Relaxed structures: Sr0.5Pb0.5TiO3/NaSbO3 on CaTiO3(001)

Each layer is strained to the substrate's lattice, and an alloy is one ordered cell. In a superlattice, the layers' middles were held while the interfaces relaxed.

Bulk Sr0.5Pb0.5TiO3, strained in its (001) plane, started from a⁻a⁻c⁺ tilts (Sr0.5Pb0.5TiO3), relaxed in r2SCAN:
{"group": "Cmcm", "cell": {"a": 7.638, "b": 7.638, "c": 8.032}, "sites": [["O", "8e", 0.2208, 0, 0], ["O", "8f", 0, 0.2742, 0.5001], ["O", "8g", 0.25, 0.25, 0.25], ["Pb", "4c", 0, 0.5, 0.25], ["Sr", "4c", 0, 0, 0.75], ["Ti", "8d", 0.25, 0.25, 0]]}

Bulk Sr0.5Pb0.5TiO3, strained in its (001) plane, started from a⁻a⁻c⁻ tilts (Sr0.5Pb0.5TiO3), relaxed in r2SCAN:
{"group": "P2/c", "cell": {"a": 5.401, "b": 5.401, "c": 8.033, "beta": 90.0}, "sites": [["O", "2e", 0, 0.0001, 0.75], ["O", "2f", 0.5, 0.4999, 0.75], ["O", "4g", 0.2162, 0.2838, 0.5], ["O", "4g", 0.2789, 0.2211, 0], ["Pb", "2f", 0.5, 0.0001, 0.75], ["Sr", "2e", 0, 0.5, 0.75], ["Ti", "2a", 0, 0, 0], ["Ti", "2b", 0.5, 0.5, 0]]}

A superlattice of the two layers (11 Na, 72 O, 6 Pb, 11 Sb, 7 Sr and 13 Ti atoms), relaxed in r2SCAN:
120
Lattice="5.401 0 0 0 5.401 0 0 0.0002 47.2664" pbc="T T T"
Sb 0.013 5.376 0.017
O 3.835 1.127 0.13
Ti 2.681 2.682 0.111
O 4.262 3.809 0.167
O 0.41 0.104 1.945
Na 5.391 2.542 1.867
O 2.347 2.761 1.937
Na 2.725 5.241 1.859
O 3.767 1.064 3.533
O 4.331 3.771 3.521
Sb 2.706 2.694 3.866
Sb 5.394 5.396 3.864
O 1.08 1.603 4.192
O 1.616 4.302 4.183
Na 2.663 0.201 5.766
O 3.171 2.572 5.781
Na 0.038 2.904 5.77
O 4.931 5.267 5.781
O 1.085 1.607 7.352
O 1.616 4.308 7.352
Sb 0 0 7.694
Sb 2.7 2.7 7.694
O 3.785 1.093 8.037
O 4.316 3.794 8.037
O 0.467 0.125 9.618
Na 5.365 2.495 9.618
O 2.234 2.826 9.618
Na 2.737 5.195 9.618
O 3.785 1.093 11.199
O 4.316 3.794 11.199
Sb 0 0 11.541
Sb 2.7 2.7 11.541
O 1.085 1.607 11.884
O 1.616 4.308 11.884
Na 2.664 0.206 13.465
O 3.167 2.575 13.465
Na 0.036 2.906 13.465
O 4.934 5.276 13.465
O 1.081 1.612 15.04
O 1.618 4.314 15.073
Sb 5.395 0.006 15.385
Sb 2.703 2.699 15.385
O 3.776 1.086 15.72
O 4.319 3.792 15.729
O 0.423 0.169 17.311
Na 5.384 2.519 17.31
O 2.262 2.772 17.31
Na 2.717 5.209 17.317
O 4.325 3.781 18.908
O 3.742 1.047 19.029
Sb 2.696 2.703 19.241
Sb 0.004 5.395 19.238
O 1.658 4.356 19.417
O 1.07 1.629 19.596
O 2.983 2.743 21.184
O 5.188 5.283 21.186
Sr 2.675 0.082 21.371
Na 5.384 2.781 21.442
O 1.259 1.454 23.052
Ti 5.386 0.026 23.205
Ti 2.703 2.732 23.204
O 1.45 4.17 23.152
O 3.937 1.257 23.29
O 4.113 4 23.327
O 0.087 0.04 25.192
Sr 2.706 0.005 25.196
Pb 0.005 2.708 25.167
O 2.609 2.685 25.193
Ti 0.008 0.007 27.193
O 1.536 1.171 27.239
O 4.202 1.502 27.165
Ti 2.694 2.701 27.194
O 1.2 3.901 27.218
O 3.88 4.227 27.155
O 2.724 2.709 29.198
Pb 5.394 2.7 29.192
Sr 2.704 5.396 29.197
O 5.382 5.4 29.199
Ti 0 0 31.201
O 3.868 1.168 31.201
O 1.194 1.506 31.2
Ti 2.7 2.701 31.201
O 4.207 3.895 31.201
O 1.533 4.234 31.2
O 0 0 33.209
Sr 2.7 0 33.209
Pb 0 2.701 33.209
O 2.7 2.701 33.209
Ti 0 0 35.217
O 1.533 1.168 35.217
O 4.207 1.506 35.217
Ti 2.7 2.701 35.217
O 1.194 3.895 35.217
O 3.868 4.234 35.217
O 0 0 37.225
Sr 2.701 0 37.225
Pb 0 2.701 37.225
O 2.701 2.701 37.225
Ti 0.004 0.004 39.181
O 3.872 1.17 39.239
O 1.183 1.513 39.213
O 4.21 3.906 39.243
O 1.531 4.249 39.213
Ti 2.699 2.706 39.263
O 0.042 0.009 41.239
Sr 2.698 0.015 41.226
Pb 0.012 2.708 41.218
O 2.651 2.707 41.201
Ti 5.39 0.007 43.149
O 4.172 1.484 43.168
O 3.89 4.225 43.166
O 1.483 1.22 43.278
Ti 2.71 2.714 43.309
O 1.229 3.956 43.279
Sr 2.688 0.032 45.19
O 2.832 2.703 45.208
Pb 5.388 2.718 45.199
O 5.246 5.378 45.28
O 1.186 1.527 47.046
O 1.577 4.228 47.058
